Relaxed structures from a DFT study of O3 adsorbed on Rh(111) precovered with 3.0 CH2CHCH2 per nm²

They can include metastable forms and reference structures, such as a clean host or a free molecule. Learned potentials proposed many of the starting structures, and made any amorphous part.

A slab (C9H15O3Rh64), relaxed in rev-vdW-DF2 with the first 32 atoms held:
91
Lattice="10.7803 0 0 -5.3901 9.336 0 0 0 22.5" pbc="T T F"
Rh 0 1.556 6
Rh 2.695 1.556 6
Rh 5.39 1.556 6
Rh 8.085 1.556 6
Rh -1.347 3.89 6
Rh 1.347 3.89 6
Rh 4.043 3.89 6
Rh 6.738 3.89 6
Rh -2.695 6.224 6
Rh 0 6.224 6
Rh 2.695 6.224 6
Rh 5.39 6.224 6
Rh -4.043 8.558 6
Rh -1.348 8.558 6
Rh 1.348 8.558 6
Rh 4.043 8.558 6
Rh 1.347 0.778 8.2
Rh 4.043 0.778 8.2
Rh 6.738 0.778 8.2
Rh 9.433 0.778 8.2
Rh 0 3.112 8.2
Rh 2.695 3.112 8.2
Rh 5.39 3.112 8.2
Rh 8.085 3.112 8.2
Rh -1.347 5.446 8.2
Rh 1.347 5.446 8.2
Rh 4.043 5.446 8.2
Rh 6.738 5.446 8.2
Rh -2.695 7.78 8.2
Rh 0 7.78 8.2
Rh 2.695 7.78 8.2
Rh 5.39 7.78 8.2
Rh 4.031 2.34 10.305
Rh 5.39 0.013 10.36
Rh 10.775 0.003 10.385
Rh 1.348 2.349 10.386
Rh 6.735 2.341 10.367
Rh 9.429 2.331 10.358
Rh -0.009 4.668 10.373
Rh 2.683 4.675 10.394
Rh 5.39 4.676 10.391
Rh 8.081 4.668 10.373
Rh -1.343 7.02 10.375
Rh 1.355 7.019 10.39
Rh 4.029 7.009 10.394
Rh 6.723 7.015 10.359
Rh -2.688 9.335 10.422
Rh 2.689 9.328 10.419
Rh -0.004 1.587 12.5
Rh 5.391 1.577 12.525
Rh 8.057 1.554 12.5
Rh 4.042 3.895 12.543
Rh -2.719 6.239 12.493
Rh -0.04 6.185 12.486
Rh 5.375 6.223 12.507
Rh 2.674 1.555 12.567
Rh -1.386 3.885 12.638
Rh 2.702 6.209 12.604
Rh -1.335 8.499 12.64
Rh -4.053 8.581 12.61
Rh 1.312 8.551 12.636
Rh 1.315 3.898 12.726
Rh 6.737 3.92 12.71
Rh 4.046 8.594 12.723
O 4.053 2.306 13.797
O -0.724 8.502 14.5
O 0.674 8.562 14.504
C 7.525 3.407 14.716
C -1.875 3.878 14.698
C 1.367 5.002 14.713
C 2.503 5.91 14.687
C 5.099 8.199 14.749
C -4.288 8.61 14.705
C 1.499 3.593 14.836
C 6.401 4.27 14.803
C 4.003 9.108 14.798
H 7.356 2.337 14.905
H 0.383 5.458 14.887
H 1.305 0.301 15.038
H 9.632 0.828 14.978
H 4.896 7.147 14.976
H 2.486 3.185 15.068
H 5.443 3.854 15.124
H -1.753 4.911 15.059
H 6.574 5.32 15.068
H 3.439 5.468 15.054
H 2.286 6.898 15.106
H -3.565 7.89 15.11
H 0.668 3.006 15.227
H -1.174 3.186 15.178
H 3.05 8.789 15.226

A slab (C9H15O3Rh64), relaxed in rev-vdW-DF2 with the first 32 atoms held:
91
Lattice="10.7803 0 0 -5.3901 9.336 0 0 0 22.5" pbc="T T F"
Rh 0 1.556 6
Rh 2.695 1.556 6
Rh 5.39 1.556 6
Rh 8.085 1.556 6
Rh -1.347 3.89 6
Rh 1.347 3.89 6
Rh 4.043 3.89 6
Rh 6.738 3.89 6
Rh -2.695 6.224 6
Rh 0 6.224 6
Rh 2.695 6.224 6
Rh 5.39 6.224 6
Rh -4.043 8.558 6
Rh -1.348 8.558 6
Rh 1.348 8.558 6
Rh 4.043 8.558 6
Rh 1.347 0.778 8.2
Rh 4.043 0.778 8.2
Rh 6.738 0.778 8.2
Rh 9.433 0.778 8.2
Rh 0 3.112 8.2
Rh 2.695 3.112 8.2
Rh 5.39 3.112 8.2
Rh 8.085 3.112 8.2
Rh -1.347 5.446 8.2
Rh 1.347 5.446 8.2
Rh 4.043 5.446 8.2
Rh 6.738 5.446 8.2
Rh -2.695 7.78 8.2
Rh 0 7.78 8.2
Rh 2.695 7.78 8.2
Rh 5.39 7.78 8.2
Rh 4.034 2.34 10.311
Rh 8.074 4.669 10.347
Rh 5.391 0.019 10.362
Rh 8.075 -0.001 10.431
Rh 1.346 2.342 10.391
Rh 6.737 2.338 10.388
Rh 9.422 2.312 10.356
Rh -0.006 4.664 10.351
Rh 2.686 4.673 10.395
Rh 5.39 4.671 10.402
Rh -1.341 7.026 10.371
Rh 1.359 7.029 10.387
Rh 4.026 7.004 10.389
Rh 6.722 7.013 10.356
Rh -2.697 9.332 10.431
Rh 5.385 9.328 10.386
Rh -0.006 1.569 12.508
Rh 5.368 1.585 12.532
Rh -1.361 3.886 12.486
Rh -2.698 6.215 12.479
Rh -0.034 6.183 12.483
Rh 5.382 6.215 12.514
Rh 2.665 1.56 12.567
Rh 8.052 1.569 12.62
Rh 4.038 3.903 12.563
Rh 2.701 6.205 12.612
Rh -1.314 8.502 12.619
Rh 1.325 8.551 12.637
Rh 4.049 8.587 12.62
Rh 1.29 3.891 12.701
Rh 6.759 3.938 12.719
Rh -4.018 8.547 12.67
O 4.018 2.325 13.813
O -0.715 8.494 14.489
O 0.684 8.512 14.502
C 7.751 1.92 14.69
C 7.672 3.368 14.705
C 1.252 5.051 14.671
C 2.44 5.89 14.689
C 5.681 7.941 14.665
C 4.483 8.747 14.683
C 1.252 3.636 14.819
C 6.466 4.108 14.83
H 0.289 5.578 14.788
H 5.551 6.853 14.778
C -3.789 8.48 14.788
H -2.164 3.915 14.853
H 10.082 0.451 14.963
H 6.838 1.392 14.996
H 1.705 0.174 15.147
H 0.329 3.148 15.15
H 2.176 3.143 15.133
H 5.552 3.577 15.114
H 3.342 5.399 15.082
H 2.256 6.887 15.102
H -2.969 7.817 15.074
H 8.644 1.52 15.176
H 6.54 5.138 15.186
H 3.605 8.337 15.193

A slab (C9H15O3Rh64), relaxed in rev-vdW-DF2 with the first 32 atoms held:
91
Lattice="10.7803 0 0 -5.3901 9.336 0 0 0 22.5" pbc="T T F"
Rh 0 1.556 6
Rh 2.695 1.556 6
Rh 5.39 1.556 6
Rh 8.085 1.556 6
Rh -1.347 3.89 6
Rh 1.347 3.89 6
Rh 4.043 3.89 6
Rh 6.738 3.89 6
Rh -2.695 6.224 6
Rh 0 6.224 6
Rh 2.695 6.224 6
Rh 5.39 6.224 6
Rh -4.043 8.558 6
Rh -1.348 8.558 6
Rh 1.348 8.558 6
Rh 4.043 8.558 6
Rh 1.347 0.778 8.2
Rh 4.043 0.778 8.2
Rh 6.738 0.778 8.2
Rh 9.433 0.778 8.2
Rh 0 3.112 8.2
Rh 2.695 3.112 8.2
Rh 5.39 3.112 8.2
Rh 8.085 3.112 8.2
Rh -1.347 5.446 8.2
Rh 1.347 5.446 8.2
Rh 4.043 5.446 8.2
Rh 6.738 5.446 8.2
Rh -2.695 7.78 8.2
Rh 0 7.78 8.2
Rh 2.695 7.78 8.2
Rh 5.39 7.78 8.2
Rh 5.383 4.678 10.345
Rh -2.709 9.33 10.337
Rh 5.392 0.002 10.399
Rh 1.33 2.321 10.378
Rh 4.038 2.322 10.374
Rh 6.745 2.318 10.366
Rh 9.426 2.324 10.378
Rh -0.002 4.671 10.35
Rh 2.705 4.672 10.407
Rh 8.062 4.661 10.398
Rh -4.036 7.014 10.395
Rh -1.365 7.006 10.373
Rh 1.346 7.012 10.373
Rh 4.034 7.011 10.362
Rh -5.388 9.334 10.404
Rh 2.693 9.335 10.375
Rh 2.671 1.6 12.53
Rh -1.348 3.906 12.495
Rh 1.352 3.893 12.505
Rh 6.682 3.91 12.542
Rh -0.019 6.21 12.501
Rh 5.367 6.254 12.499
Rh -1.339 8.562 12.544
Rh 4.047 8.552 12.49
Rh 5.425 1.553 12.6
Rh 8.103 1.571 12.603
Rh 4.045 3.924 12.575
Rh 1.312 8.532 12.616
Rh -0.026 1.593 12.715
Rh 2.673 6.217 12.713
Rh -2.667 6.163 12.763
Rh -4.072 8.51 12.802
O 2.83 0.147 13.811
O 5.347 3.638 14.202
O 5.33 2.216 14.455
C 9.84 1.266 14.742
C 8.488 1.802 14.671
C 2.459 7.267 14.737
C -4.255 7.55 14.722
C 1.224 8.034 14.674
C 0.245 2.046 14.801
C -2.749 5.498 14.831
C 2.531 5.849 14.816
C -2.951 6.897 14.823
H 5.672 6.853 14.822
H 8.404 2.864 14.933
H 0.321 7.446 14.897
H 9.935 0.202 14.977
H 0.154 3.12 15.001
H 7.181 4.832 15.005
H 3.376 7.827 14.953
H 1.615 5.296 15.052
H -2.116 7.546 15.102
H 7.709 1.21 15.159
H 1.17 1.591 15.162
H -1.782 5.121 15.178
H 3.45 5.381 15.182
H 1.216 8.998 15.194
H -4.383 8.433 15.363

A slab (C9H15O3Rh64), relaxed in rev-vdW-DF2 with the first 32 atoms held:
91
Lattice="10.7803 0 0 -5.3901 9.336 0 0 0 22.5" pbc="T T F"
Rh 0 1.556 6
Rh 2.695 1.556 6
Rh 5.39 1.556 6
Rh 8.085 1.556 6
Rh -1.347 3.89 6
Rh 1.347 3.89 6
Rh 4.043 3.89 6
Rh 6.738 3.89 6
Rh -2.695 6.224 6
Rh 0 6.224 6
Rh 2.695 6.224 6
Rh 5.39 6.224 6
Rh -4.043 8.558 6
Rh -1.348 8.558 6
Rh 1.348 8.558 6
Rh 4.043 8.558 6
Rh 1.347 0.778 8.2
Rh 4.043 0.778 8.2
Rh 6.738 0.778 8.2
Rh 9.433 0.778 8.2
Rh 0 3.112 8.2
Rh 2.695 3.112 8.2
Rh 5.39 3.112 8.2
Rh 8.085 3.112 8.2
Rh -1.347 5.446 8.2
Rh 1.347 5.446 8.2
Rh 4.043 5.446 8.2
Rh 6.738 5.446 8.2
Rh -2.695 7.78 8.2
Rh 0 7.78 8.2
Rh 2.695 7.78 8.2
Rh 5.39 7.78 8.2
Rh 4.033 2.342 10.31
Rh -0.001 4.671 10.343
Rh 5.392 0.02 10.362
Rh 1.347 2.346 10.387
Rh 6.735 2.339 10.386
Rh 9.42 2.314 10.355
Rh 2.687 4.676 10.396
Rh 5.392 4.67 10.405
Rh 8.076 4.667 10.35
Rh -1.344 7.027 10.377
Rh 1.361 7.03 10.388
Rh 4.028 7.004 10.389
Rh 6.723 7.013 10.361
Rh -2.697 9.332 10.432
Rh 2.687 9.334 10.426
Rh 5.385 9.329 10.384
Rh -0.004 1.576 12.504
Rh 5.362 1.589 12.522
Rh -1.352 3.881 12.473
Rh -2.697 6.217 12.487
Rh -0.034 6.188 12.486
Rh 5.377 6.215 12.513
Rh 2.663 1.564 12.56
Rh 8.069 1.59 12.61
Rh 4.038 3.914 12.58
Rh 2.7 6.212 12.614
Rh -1.318 8.505 12.624
Rh 1.323 8.563 12.632
Rh 4.043 8.595 12.62
Rh 1.29 3.9 12.704
Rh 6.769 3.929 12.738
Rh -4.029 8.558 12.673
O 4.003 2.328 13.808
O -0.713 8.516 14.491
O 0.687 8.553 14.5
C 7.86 1.997 14.687
C 1.244 5.053 14.672
C 2.426 5.899 14.69
C 5.634 8.011 14.684
C 4.415 8.786 14.695
C 6.861 3.055 14.765
C 1.253 3.639 14.821
C 7.17 4.439 14.802
H 0.277 5.574 14.791
H 5.529 6.922 14.805
C -3.843 8.571 14.795
H 9.951 0.498 14.98
H 8.859 2.304 15.031
H 5.842 2.755 15.024
H -2.57 4.754 14.954
H 1.635 0.275 15.129
H 7.531 1.039 15.109
H 2.183 3.152 15.134
H 3.331 5.416 15.085
H 2.234 6.895 15.101
H -3.017 7.925 15.106
H 0.335 3.144 15.154
H 6.424 5.124 15.21
H 3.548 8.332 15.184

A slab (C9H15O3Rh64), relaxed in rev-vdW-DF2 with the first 32 atoms held:
91
Lattice="10.7803 0 0 -5.3901 9.336 0 0 0 25" pbc="T T F"
Rh 0 1.556 6
Rh 2.695 1.556 6
Rh 5.39 1.556 6
Rh 8.085 1.556 6
Rh -1.347 3.89 6
Rh 1.347 3.89 6
Rh 4.043 3.89 6
Rh 6.738 3.89 6
Rh -2.695 6.224 6
Rh 0 6.224 6
Rh 2.695 6.224 6
Rh 5.39 6.224 6
Rh -4.043 8.558 6
Rh -1.348 8.558 6
Rh 1.348 8.558 6
Rh 4.043 8.558 6
Rh 1.347 0.778 8.2
Rh 4.043 0.778 8.2
Rh 6.738 0.778 8.2
Rh 9.433 0.778 8.2
Rh 0 3.112 8.2
Rh 2.695 3.112 8.2
Rh 5.39 3.112 8.2
Rh 8.085 3.112 8.2
Rh -1.347 5.446 8.2
Rh 1.347 5.446 8.2
Rh 4.043 5.446 8.2
Rh 6.738 5.446 8.2
Rh -2.695 7.78 8.2
Rh 0 7.78 8.2
Rh 2.695 7.78 8.2
Rh 5.39 7.78 8.2
Rh 1.343 2.338 10.35
Rh 8.082 0.016 10.376
Rh 4.041 2.346 10.37
Rh 6.739 2.333 10.366
Rh 9.423 2.34 10.385
Rh -2.698 4.679 10.38
Rh -0.023 4.665 10.387
Rh 2.692 4.679 10.387
Rh 5.39 4.663 10.373
Rh -1.348 7.013 10.366
Rh 1.356 6.993 10.39
Rh 4.028 7.003 10.366
Rh 6.725 7.006 10.376
Rh -5.381 9.329 10.383
Rh -2.698 9.331 10.384
Rh -0.016 9.333 10.377
Rh 0.009 1.562 12.512
Rh 2.679 1.589 12.503
Rh 5.375 1.567 12.513
Rh 1.32 3.885 12.507
Rh 6.707 3.909 12.522
Rh -2.712 6.23 12.51
Rh -0.02 6.236 12.519
Rh 5.381 6.247 12.507
Rh 1.333 8.578 12.519
Rh 4.024 8.571 12.507
Rh 8.08 1.55 12.627
Rh 4.025 3.882 12.64
Rh -1.346 8.579 12.637
Rh -1.36 3.906 12.708
Rh 2.676 6.243 12.713
Rh -4.058 8.572 12.721
C 8.227 1.873 14.708
C 8.407 3.315 14.707
C 3.807 4.183 14.716
C 3.641 5.625 14.722
C -3.061 8.046 14.735
C -1.71 8.581 14.718
C -1.121 3.977 14.835
C 2.393 6.3 14.83
C -4.239 8.84 14.831
H 7.507 3.933 14.865
H 4.555 6.214 14.889
H -3.17 6.969 14.933
H 3.774 0.284 15.063
H 1.259 0.563 15.093
H 9.09 1.298 15.073
H 7.275 1.526 15.128
H -0.25 3.38 15.13
H 2.93 3.613 15.055
H 1.511 5.715 15.115
H 4.743 3.83 15.168
H -1.122 5.005 15.209
H 2.387 7.334 15.186
H -0.95 7.919 15.154
H 5.63 8.369 15.211
O 6.531 5.44 16.707
O -2.351 6.061 17.69
O 7.19 5.696 17.819

A slab (C9H15O3Rh64), relaxed in rev-vdW-DF2 with the first 32 atoms held:
91
Lattice="10.7803 0 0 -5.3901 9.336 0 0 0 25" pbc="T T F"
Rh 0 1.556 6
Rh 2.695 1.556 6
Rh 5.39 1.556 6
Rh 8.085 1.556 6
Rh -1.347 3.89 6
Rh 1.347 3.89 6
Rh 4.043 3.89 6
Rh 6.738 3.89 6
Rh -2.695 6.224 6
Rh 0 6.224 6
Rh 2.695 6.224 6
Rh 5.39 6.224 6
Rh -4.043 8.558 6
Rh -1.348 8.558 6
Rh 1.348 8.558 6
Rh 4.043 8.558 6
Rh 1.347 0.778 8.2
Rh 4.043 0.778 8.2
Rh 6.738 0.778 8.2
Rh 9.433 0.778 8.2
Rh 0 3.112 8.2
Rh 2.695 3.112 8.2
Rh 5.39 3.112 8.2
Rh 8.085 3.112 8.2
Rh -1.347 5.446 8.2
Rh 1.347 5.446 8.2
Rh 4.043 5.446 8.2
Rh 6.738 5.446 8.2
Rh -2.695 7.78 8.2
Rh 0 7.78 8.2
Rh 2.695 7.78 8.2
Rh 5.39 7.78 8.2
Rh 8.082 0.015 10.376
Rh 1.344 2.338 10.351
Rh 4.041 2.346 10.37
Rh 6.739 2.332 10.366
Rh 9.423 2.339 10.385
Rh -2.697 4.678 10.379
Rh -0.022 4.666 10.388
Rh 2.692 4.679 10.388
Rh 5.389 4.663 10.372
Rh -1.347 7.014 10.365
Rh 1.355 6.994 10.39
Rh 4.027 7.003 10.366
Rh 6.725 7.007 10.376
Rh -5.382 9.329 10.382
Rh -2.698 9.332 10.384
Rh -0.015 9.334 10.377
Rh 0.01 1.561 12.512
Rh 2.682 1.591 12.503
Rh 5.379 1.568 12.513
Rh 1.32 3.886 12.51
Rh 6.706 3.91 12.519
Rh -2.711 6.229 12.505
Rh -0.022 6.238 12.519
Rh 5.381 6.247 12.505
Rh 1.333 8.579 12.519
Rh 4.024 8.569 12.506
Rh 8.084 1.549 12.63
Rh 4.024 3.883 12.64
Rh -1.346 8.583 12.638
Rh -1.358 3.904 12.71
Rh 2.672 6.241 12.716
Rh -4.057 8.576 12.725
C 8.279 1.873 14.707
C 8.446 3.318 14.706
C 3.807 4.185 14.718
C 3.633 5.629 14.719
C -3.086 8.088 14.729
C -1.73 8.619 14.714
H 7.53 3.917 14.841
C -1.087 3.991 14.836
C 2.38 6.29 14.837
C -4.262 8.881 14.834
H 4.542 6.233 14.864
H -3.187 7.005 14.899
H 3.748 0.323 15.059
H 1.237 0.599 15.111
H 9.15 1.309 15.067
H 7.333 1.517 15.135
H 2.942 3.615 15.086
H 4.755 3.835 15.145
H 1.513 5.692 15.139
H -0.21 3.416 15.157
H -1.093 5.029 15.182
H 2.366 7.326 15.188
H -0.97 7.961 15.156
H 5.6 8.413 15.203
O 1.338 2.553 16.977
O 1.061 3.109 18.134
O 0.789 4.375 18.121

A slab (C9H15O3Rh64), relaxed in rev-vdW-DF2 with the first 32 atoms held:
91
Lattice="10.7803 0 0 -5.3901 9.336 0 0 0 25" pbc="T T F"
Rh 0 1.556 6
Rh 2.695 1.556 6
Rh 5.39 1.556 6
Rh 8.085 1.556 6
Rh -1.347 3.89 6
Rh 1.347 3.89 6
Rh 4.043 3.89 6
Rh 6.738 3.89 6
Rh -2.695 6.224 6
Rh 0 6.224 6
Rh 2.695 6.224 6
Rh 5.39 6.224 6
Rh -4.043 8.558 6
Rh -1.348 8.558 6
Rh 1.348 8.558 6
Rh 4.043 8.558 6
Rh 1.347 0.778 8.2
Rh 4.043 0.778 8.2
Rh 6.738 0.778 8.2
Rh 9.433 0.778 8.2
Rh 0 3.112 8.2
Rh 2.695 3.112 8.2
Rh 5.39 3.112 8.2
Rh 8.085 3.112 8.2
Rh -1.347 5.446 8.2
Rh 1.347 5.446 8.2
Rh 4.043 5.446 8.2
Rh 6.738 5.446 8.2
Rh -2.695 7.78 8.2
Rh 0 7.78 8.2
Rh 2.695 7.78 8.2
Rh 5.39 7.78 8.2
Rh 4.031 2.34 10.305
Rh 5.391 0.013 10.359
Rh 10.775 0.003 10.385
Rh 1.349 2.348 10.386
Rh 6.736 2.341 10.367
Rh 9.429 2.33 10.358
Rh -0.009 4.667 10.373
Rh 2.684 4.675 10.394
Rh 5.39 4.676 10.391
Rh 8.082 4.668 10.373
Rh -1.342 7.02 10.375
Rh 1.355 7.019 10.39
Rh 4.03 7.01 10.395
Rh 6.723 7.014 10.359
Rh -2.687 9.335 10.422
Rh 2.689 9.328 10.419
Rh -0.003 1.585 12.5
Rh 5.393 1.576 12.524
Rh 8.059 1.553 12.501
Rh 4.043 3.894 12.543
Rh -2.718 6.238 12.493
Rh -0.04 6.184 12.486
Rh 5.376 6.222 12.507
Rh 2.675 1.554 12.567
Rh -1.385 3.884 12.639
Rh 2.703 6.208 12.604
Rh -1.331 8.499 12.64
Rh 1.315 8.55 12.637
Rh -4.051 8.58 12.609
Rh 1.315 3.897 12.727
Rh 6.738 3.919 12.71
Rh 4.048 8.593 12.722
O 4.054 2.304 13.797
O -0.721 8.509 14.5
O 0.678 8.564 14.504
C 7.524 3.405 14.716
C -1.875 3.875 14.699
C 1.365 5.003 14.713
C 2.501 5.911 14.686
C 5.111 8.19 14.749
C -4.278 8.604 14.705
C 1.498 3.594 14.838
C 6.401 4.27 14.803
C 4.013 9.096 14.801
H 7.355 2.335 14.905
H 0.381 5.459 14.887
H 1.312 0.296 15.039
H 9.641 0.816 14.983
H 4.91 7.136 14.971
H 2.486 3.19 15.072
H 5.443 3.856 15.123
H -1.754 4.907 15.06
H 6.575 5.319 15.069
H 3.436 5.47 15.057
H 2.28 6.899 15.103
H -3.552 7.886 15.106
H 0.668 3.007 15.23
H -1.174 3.183 15.179
H 3.06 8.776 15.229

A slab (C9H15O3Rh64), relaxed in rev-vdW-DF2 with the first 32 atoms held:
91
Lattice="10.7803 0 0 -5.3901 9.336 0 0 0 25" pbc="T T F"
Rh 0 1.556 6
Rh 2.695 1.556 6
Rh 5.39 1.556 6
Rh 8.085 1.556 6
Rh -1.347 3.89 6
Rh 1.347 3.89 6
Rh 4.043 3.89 6
Rh 6.738 3.89 6
Rh -2.695 6.224 6
Rh 0 6.224 6
Rh 2.695 6.224 6
Rh 5.39 6.224 6
Rh -4.043 8.558 6
Rh -1.348 8.558 6
Rh 1.348 8.558 6
Rh 4.043 8.558 6
Rh 1.347 0.778 8.2
Rh 4.043 0.778 8.2
Rh 6.738 0.778 8.2
Rh 9.433 0.778 8.2
Rh 0 3.112 8.2
Rh 2.695 3.112 8.2
Rh 5.39 3.112 8.2
Rh 8.085 3.112 8.2
Rh -1.347 5.446 8.2
Rh 1.347 5.446 8.2
Rh 4.043 5.446 8.2
Rh 6.738 5.446 8.2
Rh -2.695 7.78 8.2
Rh 0 7.78 8.2
Rh 2.695 7.78 8.2
Rh 5.39 7.78 8.2
Rh 4.034 2.34 10.311
Rh 8.074 4.669 10.347
Rh 5.392 0.019 10.362
Rh 8.076 0 10.43
Rh 1.346 2.342 10.391
Rh 6.737 2.338 10.388
Rh 9.423 2.312 10.356
Rh -0.006 4.664 10.351
Rh 2.686 4.673 10.394
Rh 5.39 4.671 10.401
Rh -1.341 7.026 10.371
Rh 1.359 7.029 10.387
Rh 4.027 7.005 10.389
Rh 6.722 7.013 10.356
Rh -2.696 9.332 10.432
Rh 5.386 9.328 10.386
Rh -0.006 1.569 12.508
Rh 5.368 1.584 12.532
Rh -1.362 3.887 12.485
Rh -2.698 6.215 12.479
Rh -0.034 6.183 12.483
Rh 5.382 6.216 12.513
Rh 2.665 1.56 12.568
Rh 8.053 1.57 12.621
Rh 4.038 3.903 12.563
Rh 2.701 6.205 12.61
Rh -1.314 8.501 12.62
Rh 1.324 8.553 12.637
Rh 4.048 8.587 12.62
Rh 1.289 3.892 12.703
Rh 6.757 3.938 12.72
Rh -4.019 8.546 12.671
O 4.019 2.324 13.813
O -0.715 8.487 14.49
O 0.684 8.515 14.502
C 7.766 1.93 14.691
C 7.673 3.378 14.703
C 1.253 5.051 14.671
C 2.443 5.887 14.687
C 5.679 7.94 14.664
C 4.481 8.747 14.683
C 1.251 3.636 14.82
H -2.167 3.934 14.85
C 6.462 4.107 14.831
H 0.292 5.58 14.79
H 5.548 6.852 14.776
C -3.791 8.479 14.789
H 10.08 0.45 14.964
H 6.861 1.394 15.005
H 1.704 0.172 15.149
H 2.175 3.141 15.133
H 5.554 3.567 15.116
H 3.345 5.397 15.078
H 2.261 6.885 15.1
H -2.971 7.815 15.076
H 8.667 1.545 15.174
H 0.329 3.148 15.153
H 6.527 5.138 15.186
H 3.604 8.336 15.193

A slab (C9H15O3Rh64), relaxed in rev-vdW-DF2 with the first 32 atoms held:
91
Lattice="10.7803 0 0 -5.3901 9.336 0 0 0 25" pbc="T T F"
Rh 0 1.556 6
Rh 2.695 1.556 6
Rh 5.39 1.556 6
Rh 8.085 1.556 6
Rh -1.347 3.89 6
Rh 1.347 3.89 6
Rh 4.043 3.89 6
Rh 6.738 3.89 6
Rh -2.695 6.224 6
Rh 0 6.224 6
Rh 2.695 6.224 6
Rh 5.39 6.224 6
Rh -4.043 8.558 6
Rh -1.348 8.558 6
Rh 1.348 8.558 6
Rh 4.043 8.558 6
Rh 1.347 0.778 8.2
Rh 4.043 0.778 8.2
Rh 6.738 0.778 8.2
Rh 9.433 0.778 8.2
Rh 0 3.112 8.2
Rh 2.695 3.112 8.2
Rh 5.39 3.112 8.2
Rh 8.085 3.112 8.2
Rh -1.347 5.446 8.2
Rh 1.347 5.446 8.2
Rh 4.043 5.446 8.2
Rh 6.738 5.446 8.2
Rh -2.695 7.78 8.2
Rh 0 7.78 8.2
Rh 2.695 7.78 8.2
Rh 5.39 7.78 8.2
Rh 5.381 4.678 10.345
Rh -2.709 9.33 10.336
Rh 5.39 0.002 10.4
Rh 1.328 2.321 10.379
Rh 4.037 2.323 10.374
Rh 6.744 2.318 10.366
Rh 9.425 2.324 10.377
Rh -0.003 4.671 10.35
Rh 2.704 4.672 10.407
Rh 8.061 4.661 10.398
Rh -4.037 7.014 10.395
Rh -1.366 7.007 10.373
Rh 1.345 7.012 10.374
Rh 4.032 7.012 10.362
Rh -5.389 9.333 10.404
Rh 2.692 9.335 10.374
Rh 2.668 1.6 12.53
Rh -1.35 3.907 12.495
Rh 1.35 3.892 12.504
Rh 6.679 3.911 12.543
Rh -0.023 6.211 12.501
Rh 5.364 6.254 12.499
Rh -1.341 8.562 12.545
Rh 4.043 8.552 12.49
Rh 5.422 1.554 12.602
Rh 8.099 1.574 12.601
Rh 4.042 3.925 12.574
Rh 1.311 8.533 12.616
Rh -0.03 1.593 12.713
Rh 2.668 6.216 12.716
Rh -2.67 6.163 12.764
Rh -4.077 8.512 12.801
O 2.828 0.147 13.81
O 5.345 3.639 14.203
O 5.324 2.218 14.455
C 9.817 1.263 14.74
C 8.473 1.816 14.669
C 2.452 7.248 14.742
C -4.272 7.547 14.716
C 1.231 8.038 14.675
C 0.233 2.026 14.803
C -2.756 5.505 14.833
C 2.498 5.829 14.815
H 5.66 6.844 14.814
C -2.965 6.903 14.824
H 8.403 2.879 14.929
H 0.316 7.468 14.9
H 9.897 0.196 14.969
H 0.156 3.1 15.008
H 7.178 4.834 15.004
H 1.569 5.292 15.038
H 3.378 7.79 14.968
H -2.134 7.554 15.108
H 7.686 1.235 15.157
H 1.151 1.557 15.165
H -1.788 5.133 15.184
H 3.405 5.342 15.185
H 1.239 9.002 15.196
H -4.411 8.429 15.356

A slab (C9H15O3Rh64), relaxed in rev-vdW-DF2 with the first 32 atoms held:
91
Lattice="10.7803 0 0 -5.3901 9.336 0 0 0 25" pbc="T T F"
Rh 0 1.556 6
Rh 2.695 1.556 6
Rh 5.39 1.556 6
Rh 8.085 1.556 6
Rh -1.347 3.89 6
Rh 1.347 3.89 6
Rh 4.043 3.89 6
Rh 6.738 3.89 6
Rh -2.695 6.224 6
Rh 0 6.224 6
Rh 2.695 6.224 6
Rh 5.39 6.224 6
Rh -4.043 8.558 6
Rh -1.348 8.558 6
Rh 1.348 8.558 6
Rh 4.043 8.558 6
Rh 1.347 0.778 8.2
Rh 4.043 0.778 8.2
Rh 6.738 0.778 8.2
Rh 9.433 0.778 8.2
Rh 0 3.112 8.2
Rh 2.695 3.112 8.2
Rh 5.39 3.112 8.2
Rh 8.085 3.112 8.2
Rh -1.347 5.446 8.2
Rh 1.347 5.446 8.2
Rh 4.043 5.446 8.2
Rh 6.738 5.446 8.2
Rh -2.695 7.78 8.2
Rh 0 7.78 8.2
Rh 2.695 7.78 8.2
Rh 5.39 7.78 8.2
Rh 4.033 2.341 10.31
Rh -0.001 4.671 10.343
Rh 5.392 0.02 10.362
Rh 1.347 2.345 10.387
Rh 6.735 2.339 10.386
Rh 9.42 2.314 10.355
Rh 2.687 4.675 10.396
Rh 5.392 4.669 10.405
Rh 8.076 4.667 10.35
Rh -1.344 7.027 10.377
Rh 1.361 7.03 10.388
Rh 4.028 7.004 10.389
Rh 6.722 7.013 10.36
Rh -2.697 9.331 10.432
Rh 2.687 9.334 10.426
Rh 5.385 9.328 10.384
Rh -0.005 1.575 12.504
Rh 5.362 1.588 12.522
Rh -1.352 3.881 12.472
Rh -2.697 6.217 12.487
Rh -0.034 6.187 12.485
Rh 5.377 6.214 12.514
Rh 2.663 1.563 12.56
Rh 8.069 1.589 12.61
Rh 4.038 3.914 12.58
Rh 2.698 6.21 12.615
Rh -1.319 8.504 12.624
Rh 1.322 8.562 12.632
Rh 4.042 8.594 12.62
Rh 1.29 3.898 12.705
Rh 6.769 3.928 12.739
Rh -4.029 8.558 12.672
O 4.004 2.327 13.808
O -0.714 8.513 14.491
O 0.686 8.552 14.5
C 7.86 1.994 14.687
C 1.241 5.043 14.674
C 2.421 5.893 14.69
C 5.63 8.006 14.683
C 4.409 8.777 14.696
C 6.863 3.054 14.766
C 1.256 3.628 14.822
C 7.175 4.436 14.803
H 0.273 5.56 14.795
H 5.529 6.916 14.803
C -3.848 8.57 14.794
H 9.942 0.488 14.985
H 8.86 2.299 15.031
H 5.843 2.755 15.025
H -2.565 4.749 14.954
H 1.626 0.274 15.128
H 7.53 1.036 15.109
H 2.187 3.144 15.132
H 3.327 5.413 15.085
H 2.226 6.888 15.101
H -3.021 7.927 15.105
H 0.34 3.129 15.154
H 6.431 5.123 15.212
H 3.543 8.318 15.183
